Relaxed surfaces of Mo2SiNi3 (P63/mmc)

Miller indices refer to the conventional cell with roughly a = 4.7 Å, c = 7.5 Å. A slab's termination, or an adsorbate's site, needn't be the most stable one. Unless it was free, the lattice is the bulk crystal's, which may come from another functional.

A (0001) slab (4 Mo, 6 Ni and 2 Si atoms), relaxed in RPBE with the first 6 atoms held:
12
Lattice="4.7793 0 0 -2.3897 4.139 0 0 0 20.7615" pbc="T T F"
Mo 2.39 1.38 6.273
Si 0 0 6.376
Mo 0 2.759 6.968
Ni 1.215 0.701 8.428
Ni 3.565 0.701 8.428
Ni 2.39 2.736 8.428
Mo 0 2.759 9.851
Si 0 0 10.282
Mo 2.39 1.38 10.833
Ni 0 1.398 12.109
Ni -1.179 3.44 12.109
Ni 1.179 3.44 12.109

A (0001) slab (4 Mo, 6 Ni and 2 Si atoms), relaxed in RPBE with the first 6 atoms held:
12
Lattice="4.7793 0 0 -2.3897 4.139 0 0 0 20.7615" pbc="T T F"
Ni 0 1.4 6.137
Ni -1.177 3.439 6.137
Ni 1.177 3.439 6.137
Mo 2.39 1.38 7.445
Si 0 0 7.937
Mo 0 2.759 8.428
Ni 1.211 0.699 9.818
Ni 3.569 0.699 9.818
Ni 2.39 2.741 9.818
Mo 0 2.759 11.284
Si 0 0 11.873
Mo 2.39 1.38 11.975

A (0001) slab with N added as an adsorbate (12 Mo, 1 N, 18 Ni and 6 Si atoms), relaxed in RPBE with the first 18 atoms held:
37
Lattice="0 8.2781 0 -7.169 4.139 0 0 0 20.7615" pbc="T T F"
Ni 0 1.4 6.137
Ni -5.956 3.439 6.137
Ni -3.603 3.439 6.137
Ni -1.177 3.439 6.137
Ni -2.39 5.54 6.137
Ni -5.992 7.578 6.137
Ni -3.566 7.578 6.137
Ni -1.213 7.578 6.137
Ni -4.779 9.679 6.137
Mo -2.39 1.38 7.445
Mo -4.779 5.519 7.445
Mo 0 5.519 7.445
Si 0 0 7.937
Si -2.39 4.139 7.937
Si -4.779 8.278 7.937
Mo -4.779 2.759 8.428
Mo 0 2.759 8.428
Mo -2.39 6.898 8.428
Ni -2.411 2.737 9.793
Ni -3.601 4.83 9.817
Ni -1.162 4.812 9.812
Ni -4.755 6.875 9.778
Ni -3.559 8.978 9.799
Ni -1.209 8.973 9.805
Ni -7.158 10.999 9.795
Ni -5.962 4.855 9.867
Ni -5.969 8.96 9.886
Mo -0.144 2.729 11.318
Mo -2.37 6.868 11.251
Mo -4.781 11.031 11.265
Si -7.167 12.34 11.833
Si -2.46 4.141 11.865
Si -4.615 8.42 11.902
Mo -2.32 1.403 11.978
Mo -0.07 5.526 11.988
Mo -4.77 5.719 12.041
N -5.805 7.282 12.694

A (0001) slab with N added as an adsorbate (12 Mo, 1 N, 18 Ni and 6 Si atoms), relaxed in RPBE with the first 18 atoms held:
37
Lattice="0 8.2781 0 -7.169 4.139 0 0 0 20.7615" pbc="T T F"
Mo -2.39 1.38 6.273
Mo -4.779 5.519 6.273
Mo 0 5.519 6.273
Si 0 0 6.376
Si -2.39 4.139 6.376
Si -4.779 8.278 6.376
Mo -4.779 2.759 6.968
Mo 0 2.759 6.968
Mo -2.39 6.898 6.968
Ni -1.215 0.701 8.428
Ni -2.39 2.736 8.428
Ni -5.954 4.84 8.428
Ni -3.604 4.84 8.428
Ni -1.175 4.84 8.428
Ni -4.779 6.876 8.428
Ni 0 6.876 8.428
Ni -5.994 8.979 8.428
Ni -3.565 8.979 8.428
Mo -4.804 2.773 9.792
Mo -7.163 6.915 9.835
Mo -2.401 6.885 9.835
Si -0.008 0.004 10.273
Si -2.406 4.121 10.289
Si -4.772 8.301 10.289
Mo -4.745 5.535 10.848
Mo -7.166 9.62 10.848
Mo -2.386 1.377 10.916
Ni -5.956 3.438 12.076
Ni -1.143 3.467 12.132
Ni -7.106 5.522 12.101
Ni -2.369 5.532 12.1
Ni -3.574 7.535 12.132
Ni -1.166 7.532 12.101
Ni -5.975 7.564 12.1
Ni -3.584 3.467 12.179
Ni -4.795 9.648 12.179
N -3.017 1.742 12.661

A (0001) slab with O added as an adsorbate (12 Mo, 18 Ni, 1 O and 6 Si atoms), relaxed in RPBE with the first 18 atoms held:
37
Lattice="0 8.2781 0 -7.169 4.139 0 0 0 20.7615" pbc="T T F"
Ni 0 1.4 6.137
Ni -5.956 3.439 6.137
Ni -3.603 3.439 6.137
Ni -1.177 3.439 6.137
Ni -2.39 5.54 6.137
Ni -5.992 7.578 6.137
Ni -3.566 7.578 6.137
Ni -1.213 7.578 6.137
Ni -4.779 9.679 6.137
Mo -2.39 1.38 7.445
Mo -4.779 5.519 7.445
Mo 0 5.519 7.445
Si 0 0 7.937
Si -2.39 4.139 7.937
Si -4.779 8.278 7.937
Mo -4.779 2.759 8.428
Mo 0 2.759 8.428
Mo -2.39 6.898 8.428
Ni -1.209 0.704 9.803
Ni -2.395 2.741 9.803
Ni -5.961 4.836 9.817
Ni -3.598 4.836 9.817
Ni -1.181 4.843 9.803
Ni -4.779 6.883 9.817
Ni -5.993 8.973 9.803
Ni -3.566 8.973 9.803
Ni -7.164 11.019 9.803
Mo -0.022 2.772 11.23
Mo -2.368 6.911 11.23
Mo -4.78 11.012 11.23
Si -2.374 4.13 11.833
Si -4.779 8.297 11.833
Si -0.016 8.269 11.833
Mo -2.39 1.38 11.967
Mo 0 5.519 11.967
Mo -4.781 5.519 12.247
O -4.783 5.521 13.949

A (0001) slab with O added as an adsorbate (12 Mo, 18 Ni, 1 O and 6 Si atoms), relaxed in RPBE with the first 18 atoms held:
37
Lattice="0 8.2781 0 -7.169 4.139 0 0 0 20.7615" pbc="T T F"
Ni 0 1.4 6.137
Ni -5.956 3.439 6.137
Ni -3.603 3.439 6.137
Ni -1.177 3.439 6.137
Ni -2.39 5.54 6.137
Ni -5.992 7.578 6.137
Ni -3.566 7.578 6.137
Ni -1.213 7.578 6.137
Ni -4.779 9.679 6.137
Mo -2.39 1.38 7.445
Mo -4.779 5.519 7.445
Mo 0 5.519 7.445
Si 0 0 7.937
Si -2.39 4.139 7.937
Si -4.779 8.278 7.937
Mo -4.779 2.759 8.428
Mo 0 2.759 8.428
Mo -2.39 6.898 8.428
Ni -2.389 2.757 9.821
Ni -3.614 4.838 9.823
Ni -5.972 4.857 9.819
Ni -1.173 4.867 9.787
Ni -4.777 6.887 9.82
Ni -5.984 9.008 9.799
Ni -3.572 8.985 9.804
Ni -1.229 8.985 9.779
Ni -7.164 11.052 9.934
Mo -0.015 2.808 11.249
Mo -2.398 6.906 11.277
Mo -4.686 10.975 11.327
Si -2.387 4.173 11.84
Si -0.145 0.087 11.882
Si -4.737 8.221 11.865
Mo -4.823 5.483 11.99
Mo -7.158 9.463 11.981
Mo -2.43 9.675 11.977
O -5.862 3.832 12.812
